Relaxed structures from a DFT study of a Si dangling bond (backed by two Si and one O) near the interface of ZrO2/SiO2 on Si(001)

They can include metastable forms and reference structures, such as a clean host or a free molecule. Learned potentials proposed many of the starting structures, and made any amorphous part.

A periodic cell (H3O130Si122Zr33, charge -1), relaxed in r2SCAN:
288
Lattice="10.8885 0 0 0 10.8885 0 1.0815 -0.3679 38.1182" pbc="T T T"
O 2.854 2.732 0.141
O 8.315 8.114 0.202
Si 4.033 3.857 0.301
Si 9.456 9.273 0.292
Si 1.593 1.735 0.432
Si 1.997 7.047 0.404
Si 4.096 9.383 0.437
Si 7.196 6.976 0.516
Si 7.509 1.801 0.59
Si 9.179 3.58 0.625
Si 2.823 0.052 1.631
Si 0.238 8.15 1.568
Si 8.478 0.023 1.74
Si 5.671 2.782 1.672
Si 3.028 5.461 1.741
Si 8.303 5.388 1.814
Si 5.629 8.197 1.764
Si 0.102 2.764 1.869
Si 4.267 1.379 2.997
Si 9.777 6.796 3.02
Si 1.527 9.535 3.023
Si 1.558 4.157 3.092
Si 7.028 9.575 3.072
Si 9.782 1.298 3.217
Si 6.923 4.106 3.18
Si 4.34 6.805 3.152
Si 5.623 0.03 4.408
Si 2.925 2.739 4.401
Si 2.908 8.191 4.411
Si 8.399 8.169 4.395
Si 8.346 2.71 4.465
Si 0.208 5.49 4.457
Si 0.254 10.84 4.52
Si 5.643 5.469 4.559
Si 1.603 1.375 5.818
Si 6.976 1.366 5.808
Si 4.247 4.084 5.829
Si 9.73 4.096 5.803
Si 1.559 6.846 5.803
Si 7.054 6.839 5.834
Si 4.28 9.546 5.792
Si 9.731 9.501 5.823
Si 8.357 0.001 7.142
Si 2.947 0.02 7.192
Si 0.211 2.734 7.163
Si 5.633 2.733 7.168
Si 2.899 5.474 7.159
Si 8.39 5.455 7.197
Si 5.657 8.194 7.168
Si 11.089 8.159 7.191
Si 9.712 1.366 8.506
Si 1.558 4.12 8.529
Si 6.994 4.088 8.531
Si 4.281 6.811 8.515
Si 1.563 9.528 8.527
Si 7.026 9.549 8.536
Si 4.309 1.384 8.557
Si 9.741 6.813 8.576
Si 5.692 0.029 9.902
Si 11.051 -0.019 9.858
Si 8.351 2.719 9.888
Si 2.951 2.787 9.877
Si 11.096 5.448 9.927
Si 5.633 5.451 9.888
Si 2.94 8.178 9.887
Si 8.362 8.184 9.92
Si 1.549 1.383 11.108
Si 9.684 4.092 11.243
Si 4.348 9.536 11.227
Si 7.027 1.367 11.32
Si 4.308 4.115 11.318
Si 1.581 6.825 11.266
Si 6.975 6.814 11.252
Si 9.707 9.544 11.313
Si 2.96 0.087 12.428
Si 11.083 2.682 12.482
Si 8.348 5.492 12.609
Si 11.089 8.165 12.629
Si 8.332 -0.02 12.738
Si 5.681 2.737 12.693
Si 2.942 5.5 12.659
Si 5.674 8.185 12.662
Si 1.457 4.111 13.805
Si 1.662 9.606 13.774
Si 4.267 1.324 13.954
Si 9.79 1.355 13.967
Si 9.784 6.753 13.99
Si 7.034 4.132 14.054
Si 4.246 6.915 14.078
Si 7.005 9.483 14.183
Si 2.605 2.548 15.077
Si 0.562 0.197 15.19
Si 8.768 3.023 15.241
Si 3.279 8.774 15.245
Si 11.052 5.307 15.349
Si 5.861 5.77 15.332
Si 5.09 10.408 15.261
Si 8.267 7.831 15.463
O 1.576 1.397 15.645
O 9.852 4.122 15.774
O 7.058 6.779 15.795
O 3.086 3.31 16.441
O 8.173 2.225 16.554
O 11.2 10.256 16.595
H 5.361 -0.046 16.663
O 2.5 8.661 16.722
O 5.136 5.398 16.752
O 8.909 8.096 16.976
Si 1.283 9.358 17.552
Si 2.603 3.384 17.975
O 6.49 3.566 18.002
Si 7.878 2.733 18.053
O 1.079 3.966 18.126
O 10.012 5.92 18.077
Si 5.315 4.662 18.162
Si 9.786 7.518 18.214
O 11.222 8.261 18.271
O 2.685 1.905 18.613
O 9.241 3.467 18.581
O 3.831 4.215 18.675
Si 10.517 4.497 18.671
O 1.965 10.257 18.723
O 7.487 1.503 19.01
O 5.915 5.61 19.343
Si 2.067 0.757 19.538
O 9 7.775 19.657
O 0.57 1.266 19.94
O 6.652 10.107 20.032
Si 7.544 0.566 20.302
O 10.761 4.743 20.256
O 9.128 0.245 20.525
Si 6.371 5.209 20.842
O 2.942 0.568 20.891
Si 10.403 1.026 21.111
O 7.825 4.573 21.12
Si 9.195 8.014 21.247
Zr 5.969 8.817 21.341
O 5.298 4.154 21.491
O 6.346 6.667 21.575
O 10.374 8.969 21.625
O 7.074 1.233 21.694
O 3.263 5.753 21.744
Zr 9.732 4.474 21.843
O 10.033 2.408 21.944
O 4.122 8.236 21.983
O 9.332 6.611 22.115
O 7.848 8.596 22.071
O 2.86 3.141 22.204
Si 3.907 4.356 22.252
O 1.53 7.654 22.251
O 11.077 0.288 22.398
Si 3.006 7.168 22.466
O 5.341 10.313 22.63
Zr 3.161 1.018 22.8
O 11.304 4.815 23.207
Zr 0.676 9.221 23.194
Zr 7.584 6.634 23.382
O 2.572 9.953 23.369
Zr 6.588 0.864 23.592
O 4.895 1.962 23.667
O 1.625 1.806 23.827
O 3.87 4.575 23.913
O 6.469 5.01 23.925
Zr 10.438 1.54 24.03
O 8.862 4.876 24.005
O 8.418 2 24.082
O 3.334 7.183 24.135
O 5.884 7.617 24.131
Zr 1.86 3.826 24.221
Zr 4.434 9.197 24.21
Zr 10.427 6.021 24.816
O 11.46 7.835 24.78
O 10.635 10.606 24.831
O 8.723 7.46 24.859
O 6.252 10.145 24.951
Zr 7.53 3.624 25.134
Zr 5.03 5.933 25.087
O 3.733 0.307 25.179
O 10.989 3.089 25.333
O 6.592 1.677 25.633
O 1.382 5.466 25.562
Zr 4.542 2.206 25.817
O 2.716 3.028 25.992
O 5.599 4.014 26.058
Zr 2.138 7.306 26.13
O 3.726 8.745 26.134
O 6.702 6.274 26.444
O 3.76 6.014 26.64
O 8.597 9.77 26.617
O 9.779 6 26.702
Zr 6.799 -0.222 26.846
Zr 8.298 7.592 26.871
Zr 10.518 10.411 26.905
O 1.479 0.786 26.994
O 8.006 3.748 27.045
O 1.295 9.128 27.003
Zr 3.044 10.46 27.021
O 9.931 1.463 27.144
Zr 0.942 2.738 27.236
O 4.726 0.885 27.468
O 6.474 8.838 27.688
Zr 6.504 4.908 28.021
O 9.986 7.966 28.121
O 1.87 6.85 28.191
O 7.281 1.126 28.317
O 10.403 3.932 28.328
O 2.256 3.754 28.451
Zr 8.906 2.484 28.55
O 4.907 3.664 28.599
Zr 3.362 5.464 28.642
O 8.031 6.19 28.682
Zr 9.969 5.883 28.882
O 5.212 6.392 28.997
O 2.825 9.655 29.006
O 10.62 10.345 29.026
Zr 0.849 8.527 29.13
Zr 5.61 1.863 29.359
O 0.868 1.883 29.526
Zr 5.778 8.335 29.544
O 7.304 3.459 29.562
O 5.414 10.506 29.839
O 3.712 1.502 30.03
O 11.044 6.981 30.277
Zr 2.331 2.962 30.367
O 9.238 1.856 30.463
O 2.855 5.114 30.532
O 7.395 8.219 30.551
Zr 3.589 10.355 30.69
Zr 10.884 0.49 30.767
O 9.555 4.653 30.918
O 4.435 8.483 31.087
O 0.976 9.387 31.05
O 5.845 2.494 31.423
Zr 7.921 3.248 31.582
O 1.947 0.894 31.79
O 1.049 3.684 31.869
Si 7.703 8.418 32.126
O 3.52 3.394 32.236
Si 10.576 4.515 32.153
O 7.067 4.953 32.25
Zr 11.17 7.911 32.338
O 2.417 7.226 32.45
O 9.169 7.874 32.399
O 9.868 0.066 32.474
O 7.438 9.963 32.505
Si 4.835 2.603 32.699
Zr 2.522 5.189 32.66
O 7.813 1.711 32.829
O 11.223 5.84 32.798
O 3.18 9.853 32.896
O 6.51 7.596 32.951
Si 8.396 0.243 33.123
O 4.256 1.126 33.079
Si 2.738 0.498 33.177
O 4.734 5.946 33.169
Zr 4.074 7.979 33.181
O 9.758 3.617 33.27
Si 6.381 5.946 33.291
O 5.442 3.317 34.036
O 11.191 8.739 34.144
O 1.912 0.798 34.497
O 2.412 5.215 34.623
O 8.252 0.067 34.745
O 7.195 5.833 34.697
Si 9.98 3.451 34.928
O 3.398 7.62 35.029
O 11.505 2.896 35.266
O 8.784 2.515 35.444
O 9.246 7.477 35.433
O 3.481 2.551 35.511
O 9.637 4.923 35.491
Si 1.951 1.965 35.636
Si 5.11 2.803 35.568
Si 10.738 8.153 35.575
O 6.194 1.573 35.711
Si 8.482 6.067 35.676
Si 2.419 6.46 35.658
Si 7.808 1.248 35.758
O 11.803 6.99 35.934
O 5.436 3.809 36.808
O 10.794 9.236 36.809
O 1.864 1.268 37.094
O 2.848 5.884 37.113
O 7.851 6.004 37.169
O 8.156 0.788 37.254
H 5.824 9.583 37.339
H 10.74 3.627 37.409
O 4.097 7.878 38.071

A periodic cell (H3O130Si122Zr33, charge -1), relaxed in r2SCAN:
288
Lattice="10.8885 0 0 0 10.8885 0 1.0815 -0.3679 38.1182" pbc="T T T"
O 2.852 2.737 0.139
O 8.313 8.12 0.2
Si 4.031 3.862 0.305
Si 9.454 9.278 0.296
Si 1.592 1.741 0.436
Si 1.995 7.053 0.408
Si 4.093 9.389 0.443
Si 7.195 6.982 0.521
Si 7.507 1.807 0.593
Si 9.176 3.585 0.629
Si 2.821 0.058 1.637
Si 0.235 8.156 1.572
Si 8.475 0.029 1.744
Si 5.669 2.788 1.675
Si 3.025 5.467 1.745
Si 8.302 5.394 1.818
Si 5.627 8.203 1.77
Si 0.1 2.771 1.873
Si 4.265 1.387 3.003
Si 9.775 6.803 3.024
Si 1.524 9.541 3.028
Si 1.556 4.163 3.097
Si 7.026 9.582 3.078
Si 9.781 1.304 3.219
Si 6.922 4.112 3.183
Si 4.337 6.81 3.157
Si 5.623 0.039 4.417
Si 2.924 2.747 4.408
Si 2.905 8.196 4.417
Si 8.397 8.176 4.402
Si 0.251 -0.042 4.524
Si 8.345 2.717 4.467
Si 0.206 5.496 4.465
Si 5.641 5.475 4.564
Si 1.601 1.382 5.824
Si 6.977 1.377 5.816
Si 4.247 4.09 5.837
Si 9.726 4.102 5.81
Si 7.05 6.846 5.84
Si 1.556 6.851 5.812
Si 9.729 9.509 5.83
Si 4.277 9.553 5.797
Si 2.946 0.027 7.197
Si 8.358 0.011 7.15
Si 0.208 2.74 7.17
Si 5.636 2.744 7.179
Si 2.9 5.481 7.165
Si 8.387 5.461 7.202
Si 5.654 8.203 7.174
Si 11.085 8.166 7.198
Si 9.71 1.376 8.517
Si 1.556 4.127 8.531
Si 6.996 4.098 8.545
Si 4.284 6.815 8.523
Si 1.56 9.536 8.533
Si 7.027 9.556 8.54
Si 4.309 1.393 8.562
Si 9.734 6.82 8.579
Si 5.697 0.042 9.902
Si 11.047 -0.018 9.857
Si 8.367 2.743 9.902
Si 2.943 2.79 9.872
Si 5.634 5.466 9.894
Si 11.086 5.45 9.922
Si 2.945 8.189 9.893
Si 8.346 8.179 9.919
Si 1.555 1.373 11.107
Si 4.359 9.544 11.224
Si 7.031 1.383 11.322
Si 4.3 4.123 11.303
Si 9.698 4.115 11.281
Si 1.572 6.83 11.259
Si 6.966 6.821 11.274
Si 9.695 9.543 11.297
Si 2.975 0.095 12.406
Si 11.09 2.693 12.496
Si 11.107 8.204 12.619
Si 8.335 -0.025 12.73
Si 5.671 2.763 12.684
Si 2.965 5.535 12.651
Si 8.38 5.486 12.664
Si 5.67 8.209 12.653
Si 1.583 4.05 13.798
Si 1.68 9.635 13.771
Si 4.279 1.322 13.942
Si 9.788 1.345 13.962
Si 9.707 6.923 14.014
Si 7.005 4.145 14.073
Si 4.253 6.954 14.078
Si 6.982 9.512 14.189
Si 10.452 4.823 14.523
Si 2.656 2.506 15.113
Si 0.563 0.206 15.184
Si 8.664 2.928 15.235
Si 3.28 8.796 15.239
Si 5.845 5.8 15.342
Si 5.08 10.424 15.254
Si 8.208 7.912 15.517
O 1.573 1.407 15.664
O 9.77 4.038 15.838
O 7.056 6.795 15.821
O 3.13 3.291 16.462
H 5.362 -0.012 16.649
O 8.098 2.141 16.567
O 11.194 10.265 16.589
O 2.482 8.653 16.71
O 5.102 5.449 16.76
O 8.873 8.162 17.016
Si 1.284 9.378 17.545
O 10.063 5.958 17.946
Si 7.827 2.737 18.04
Si 2.592 3.404 17.977
O 6.443 3.574 17.953
O 1.065 4.002 18.04
Si 5.288 4.685 18.155
Si 9.786 7.535 18.204
O 11.218 8.286 18.268
O 9.193 3.511 18.507
O 2.661 1.943 18.647
Si 10.489 4.521 18.575
O 3.801 4.258 18.681
O 1.978 10.28 18.706
O 7.446 1.561 19.062
O 5.921 5.607 19.339
Si 2.058 0.767 19.547
O 9.016 7.724 19.66
O 11.441 1.255 19.939
O 6.635 10.122 20.039
O 10.714 4.761 20.171
Si 7.523 0.581 20.319
O 9.109 0.254 20.514
Si 6.372 5.213 20.841
O 2.928 0.568 20.9
Si 10.383 1.028 21.11
O 7.829 4.586 21.124
Si 9.206 8.008 21.245
Zr 5.968 8.824 21.351
O 5.3 4.157 21.488
O 6.342 6.672 21.572
O 10.384 8.972 21.6
O 7.069 1.233 21.721
O 3.264 5.756 21.74
Zr 9.752 4.488 21.804
O 10.026 2.422 21.931
O 4.118 8.24 21.972
O 9.351 6.614 22.126
O 7.857 8.592 22.058
O 2.865 3.143 22.203
O 1.527 7.655 22.248
Si 3.909 4.361 22.25
O 11.043 0.289 22.401
Si 3.005 7.172 22.461
O 5.334 10.318 22.641
Zr 3.167 1.021 22.808
O 11.306 4.812 23.185
Zr 0.671 9.224 23.188
Zr 7.585 6.627 23.374
O 2.564 9.955 23.368
Zr 6.583 0.862 23.614
O 4.895 1.97 23.68
O 1.619 1.806 23.816
O 3.868 4.583 23.91
O 6.467 5.012 23.923
Zr 10.431 1.545 24.031
O 8.862 4.872 23.999
O 8.414 1.997 24.088
O 3.333 7.19 24.131
O 5.883 7.62 24.12
Zr 1.859 3.826 24.214
Zr 4.428 9.198 24.215
Zr 10.423 6.021 24.803
O 11.454 7.839 24.773
O 10.635 10.613 24.834
O 8.717 7.459 24.852
O 6.245 10.141 24.964
Zr 7.53 3.627 25.131
Zr 5.029 5.938 25.085
O 3.729 0.309 25.179
O 10.989 3.095 25.328
O 1.379 5.47 25.545
O 6.591 1.677 25.645
Zr 4.541 2.211 25.829
O 2.713 3.031 25.986
O 5.598 4.018 26.054
Zr 2.13 7.307 26.127
O 3.721 8.744 26.135
O 6.699 6.278 26.442
O 3.753 6.016 26.635
O 8.595 9.772 26.617
O 9.782 6.005 26.693
Zr 6.796 -0.223 26.858
Zr 8.297 7.593 26.867
Zr 10.515 10.415 26.906
O 1.478 0.789 26.996
O 8.005 3.751 27.043
O 1.29 9.13 27.002
Zr 3.04 10.461 27.022
O 9.93 1.468 27.144
Zr 0.94 2.741 27.234
O 4.723 0.881 27.472
O 6.475 8.835 27.693
Zr 6.503 4.909 28.019
O 9.983 7.968 28.12
O 1.862 6.848 28.186
O 7.281 1.127 28.324
O 10.403 3.937 28.325
O 2.256 3.753 28.448
Zr 8.905 2.489 28.552
O 4.907 3.66 28.591
Zr 3.357 5.466 28.639
O 8.031 6.192 28.676
Zr 9.97 5.888 28.879
O 5.209 6.391 28.995
O 2.821 9.656 29.006
O 10.617 10.348 29.027
Zr 0.846 8.53 29.13
Zr 5.609 1.865 29.364
O 0.865 1.887 29.527
Zr 5.776 8.332 29.547
O 7.303 3.465 29.563
O 5.412 10.506 29.84
O 3.71 1.504 30.032
O 11.042 6.985 30.276
Zr 2.329 2.965 30.368
O 9.237 1.861 30.463
O 2.853 5.116 30.529
O 7.392 8.217 30.555
Zr 3.586 10.356 30.691
Zr 10.882 0.493 30.769
O 9.554 4.658 30.916
O 4.431 8.484 31.087
O 0.974 9.391 31.05
O 5.843 2.501 31.424
Zr 7.92 3.255 31.584
O 1.945 0.898 31.791
O 1.048 3.689 31.869
Si 7.701 8.421 32.129
O 3.518 3.398 32.236
Si 10.574 4.519 32.152
O 7.066 4.959 32.252
Zr 11.168 7.915 32.342
O 9.168 7.878 32.4
O 9.866 0.07 32.474
O 2.415 7.23 32.451
O 7.437 9.967 32.504
Si 4.833 2.608 32.702
Zr 2.521 5.193 32.662
O 7.81 1.715 32.827
O 11.222 5.845 32.797
O 3.179 9.858 32.896
O 6.508 7.601 32.956
Si 8.394 0.248 33.124
O 4.254 1.13 33.078
Si 2.736 0.502 33.179
O 4.733 5.951 33.171
Zr 4.072 7.983 33.185
O 9.755 3.622 33.269
Si 6.38 5.95 33.295
O 5.44 3.322 34.038
O 11.188 8.744 34.146
O 1.912 0.801 34.499
O 2.41 5.22 34.623
O 8.248 0.072 34.745
O 7.193 5.837 34.701
Si 9.977 3.455 34.929
O 3.395 7.624 35.03
O 11.503 2.899 35.265
O 8.781 2.519 35.442
O 9.243 7.481 35.434
O 3.479 2.556 35.51
O 9.635 4.927 35.491
Si 1.949 1.969 35.639
Si 5.108 2.808 35.571
Si 10.735 8.158 35.578
O 6.192 1.578 35.712
Si 8.48 6.071 35.681
Si 2.417 6.464 35.661
Si 7.805 1.253 35.761
O 11.799 6.994 35.934
O 5.434 3.815 36.811
O 10.793 9.241 36.812
O 1.863 1.273 37.096
O 2.846 5.89 37.115
O 7.85 6.009 37.173
O 8.155 0.794 37.256
H 5.822 9.589 37.345
H 10.736 3.632 37.411
O 4.096 7.883 38.073

A periodic cell (H3O130Si122Zr33, net moment 1 μB), relaxed in r2SCAN:
288
Lattice="10.8885 0 0 0 10.8885 0 1.0815 -0.3679 38.1182" pbc="T T T"
O 2.849 2.738 0.157
O 8.31 8.121 0.218
Si 4.029 3.862 0.299
Si 9.453 9.278 0.29
Si 1.586 1.741 0.429
Si 1.994 7.051 0.398
Si 4.093 9.391 0.435
Si 7.192 6.979 0.515
Si 7.506 1.807 0.584
Si 9.176 3.587 0.623
Si 2.817 0.058 1.629
Si 0.234 8.153 1.565
Si 8.474 0.029 1.737
Si 5.667 2.787 1.668
Si 3.023 5.467 1.739
Si 8.3 5.392 1.816
Si 5.624 8.202 1.763
Si 0.096 2.77 1.87
Si 4.263 1.385 2.993
Si 9.774 6.801 3.019
Si 1.521 9.539 3.019
Si 1.553 4.164 3.091
Si 4.333 6.811 3.149
Si 7.024 9.581 3.069
Si 9.776 1.303 3.215
Si 6.918 4.109 3.178
Si 5.618 0.034 4.406
Si 2.92 2.744 4.397
Si 2.902 8.196 4.408
Si 8.393 8.173 4.392
Si 8.339 2.713 4.462
Si 0.204 5.496 4.462
Si 0.247 10.843 4.515
Si 5.635 5.473 4.556
Si 1.596 1.379 5.812
Si 6.97 1.37 5.807
Si 4.241 4.087 5.826
Si 9.722 4.098 5.799
Si 7.047 6.843 5.828
Si 1.557 6.853 5.807
Si 4.274 9.55 5.788
Si 9.724 9.505 5.82
Si 8.35 0.003 7.141
Si 2.939 0.024 7.186
Si 5.626 2.737 7.166
Si 11.09 2.734 7.157
Si 2.897 5.477 7.159
Si 8.381 5.456 7.19
Si 5.65 8.197 7.163
Si 11.082 8.166 7.191
Si 9.704 1.368 8.506
Si 1.547 4.122 8.519
Si 6.987 4.09 8.53
Si 4.281 6.815 8.518
Si 1.557 9.538 8.53
Si 7.016 9.552 8.531
Si 4.3 1.387 8.552
Si 9.732 6.813 8.566
Si 5.681 0.031 9.896
Si 11.042 -0.012 9.865
Si 8.34 2.717 9.887
Si 2.936 2.79 9.866
Si 11.085 5.449 9.918
Si 5.631 5.452 9.894
Si 2.937 8.184 9.886
Si 8.353 8.179 9.908
Si 1.544 1.394 11.115
Si 9.674 4.094 11.24
Si 4.341 9.541 11.225
Si 7.014 1.366 11.316
Si 4.293 4.112 11.305
Si 1.571 6.827 11.253
Si 6.975 6.82 11.259
Si 9.692 9.538 11.299
Si 2.953 0.09 12.429
Si 11.052 2.675 12.491
Si 2.947 5.524 12.648
Si 8.326 5.467 12.621
Si 11.098 8.18 12.617
Si 8.315 -0.037 12.725
Si 5.656 2.734 12.683
Si 5.668 8.191 12.663
Si 1.52 4.065 13.788
Si 1.657 9.617 13.78
Si 4.265 1.313 13.958
Si 9.767 1.322 13.962
Si 9.723 6.83 13.981
Si 6.982 4.123 14.063
Si 4.243 6.929 14.081
Si 6.986 9.491 14.19
Si 2.624 2.517 15.109
Si 10.893 5.184 15.135
Si 0.547 0.194 15.201
Si 8.677 2.944 15.217
Si 3.267 8.78 15.253
Si 5.08 10.409 15.276
Si 5.835 5.777 15.351
Si 8.226 7.861 15.498
O 1.554 1.402 15.652
O 9.786 4.073 15.688
O 7.052 6.77 15.804
O 3.089 3.309 16.45
O 8.142 2.178 16.56
O 11.189 10.255 16.599
H 5.353 -0.042 16.676
O 2.478 8.652 16.718
O 5.093 5.434 16.763
O 8.898 8.119 16.985
Si 1.278 9.37 17.567
O 6.471 3.586 17.929
Si 7.85 2.745 18.049
Si 2.592 3.392 17.988
O 10.059 5.935 17.97
O 1.069 3.999 18.07
Si 5.301 4.676 18.166
Si 9.785 7.519 18.215
O 11.218 8.266 18.266
O 9.223 3.504 18.509
O 2.659 1.918 18.622
Si 10.507 4.519 18.647
O 3.817 4.228 18.678
O 1.972 10.272 18.716
O 7.449 1.556 19.041
O 5.924 5.604 19.339
Si 2.06 0.763 19.561
O 9.003 7.731 19.65
O 11.446 1.26 19.944
O 6.633 10.126 20.027
O 10.732 4.773 20.221
Si 7.524 0.582 20.313
O 9.113 0.261 20.494
Si 6.379 5.218 20.849
O 2.939 0.571 20.9
Si 10.38 1.03 21.113
O 7.833 4.576 21.105
Si 9.203 8.015 21.242
Zr 5.967 8.836 21.358
O 5.304 4.164 21.49
O 6.357 6.681 21.566
O 10.396 8.968 21.575
O 7.072 1.237 21.711
O 3.268 5.758 21.736
Zr 9.735 4.484 21.849
O 10.025 2.424 21.928
O 4.12 8.243 21.957
O 9.337 6.62 22.116
O 7.863 8.612 22.057
O 2.872 3.144 22.203
O 1.531 7.656 22.242
Si 3.912 4.365 22.255
O 11.028 0.285 22.403
Si 3.009 7.175 22.457
O 5.329 10.329 22.639
Zr 3.173 1.026 22.819
O 11.309 4.82 23.194
Zr 0.672 9.221 23.182
Zr 7.587 6.65 23.386
O 2.561 9.957 23.362
Zr 6.587 0.871 23.614
O 4.9 1.979 23.68
O 1.616 1.808 23.81
O 3.869 4.59 23.912
O 6.473 5.028 23.919
Zr 10.432 1.541 24.042
O 8.865 4.88 23.991
O 8.416 2.007 24.082
O 3.338 7.198 24.126
O 5.884 7.636 24.114
Zr 1.861 3.829 24.219
Zr 4.425 9.208 24.218
Zr 10.427 6.024 24.817
O 11.459 7.838 24.769
O 10.637 10.609 24.835
O 8.726 7.468 24.858
O 6.245 10.152 24.961
Zr 7.528 3.634 25.133
Zr 5.032 5.947 25.083
O 3.726 0.316 25.169
O 10.99 3.099 25.329
O 6.595 1.685 25.644
O 1.384 5.472 25.553
Zr 4.545 2.217 25.834
O 2.715 3.031 25.984
O 5.599 4.025 26.046
Zr 2.135 7.311 26.128
O 3.724 8.752 26.134
O 6.703 6.281 26.437
O 3.759 6.023 26.634
O 8.594 9.775 26.617
O 9.781 6.005 26.699
Zr 6.796 -0.222 26.859
Zr 8.298 7.599 26.875
Zr 10.514 10.416 26.909
O 1.477 0.793 26.993
O 8.006 3.755 27.041
O 1.291 9.132 27
Zr 3.038 10.466 27.022
O 9.929 1.471 27.139
Zr 0.939 2.744 27.238
O 4.724 0.88 27.466
O 6.479 8.834 27.692
Zr 6.503 4.914 28.018
O 9.984 7.97 28.122
O 1.867 6.853 28.186
O 7.281 1.129 28.322
O 10.402 3.938 28.327
O 2.258 3.755 28.447
Zr 8.905 2.489 28.551
O 4.909 3.656 28.58
Zr 3.358 5.469 28.638
O 8.029 6.197 28.677
Zr 9.968 5.888 28.884
O 5.21 6.39 28.994
O 2.82 9.661 29.003
O 10.618 10.35 29.026
Zr 0.848 8.532 29.13
Zr 5.61 1.867 29.363
O 0.866 1.889 29.524
Zr 5.778 8.333 29.547
O 7.303 3.467 29.561
O 5.411 10.505 29.835
O 3.712 1.506 30.031
O 11.043 6.986 30.278
Zr 2.329 2.966 30.367
O 9.236 1.863 30.463
O 2.857 5.117 30.528
O 7.394 8.219 30.556
Zr 3.587 10.357 30.688
Zr 10.883 0.495 30.768
O 9.553 4.661 30.918
O 0.976 9.393 31.049
O 4.431 8.485 31.086
O 5.844 2.501 31.424
Zr 7.92 3.255 31.582
O 1.945 0.901 31.79
O 1.048 3.692 31.868
Si 7.701 8.423 32.13
O 3.518 3.4 32.236
Si 10.575 4.522 32.152
O 7.066 4.958 32.255
Zr 11.167 7.917 32.337
O 9.167 7.88 32.405
O 9.866 0.071 32.474
O 2.415 7.232 32.45
O 7.435 9.969 32.506
Si 4.833 2.609 32.699
Zr 2.521 5.196 32.657
O 7.812 1.719 32.832
O 11.221 5.848 32.799
O 3.181 9.86 32.895
O 6.508 7.602 32.956
Si 8.394 0.249 33.121
O 4.255 1.134 33.084
Si 2.737 0.504 33.177
O 4.731 5.952 33.172
Zr 4.072 7.985 33.18
O 9.757 3.623 33.27
Si 6.378 5.952 33.293
O 5.439 3.324 34.037
O 11.192 8.742 34.147
O 1.912 0.804 34.499
O 2.406 5.218 34.623
O 8.251 0.073 34.745
O 7.191 5.838 34.702
Si 9.978 3.457 34.926
O 3.396 7.624 35.032
O 11.502 2.902 35.272
O 8.784 2.522 35.45
O 9.244 7.482 35.443
O 3.479 2.556 35.522
O 9.636 4.927 35.495
Si 1.948 1.971 35.634
Si 5.107 2.808 35.566
Si 10.738 8.155 35.575
O 6.193 1.581 35.717
Si 8.48 6.07 35.675
Si 2.417 6.464 35.654
Si 7.806 1.255 35.754
O 11.802 6.996 35.946
O 5.432 3.814 36.812
O 10.79 9.24 36.813
O 1.859 1.275 37.097
O 2.848 5.886 37.112
O 7.851 6.006 37.173
O 8.153 0.792 37.254
H 5.823 9.593 37.342
H 10.745 3.642 37.413
O 4.093 7.885 38.077
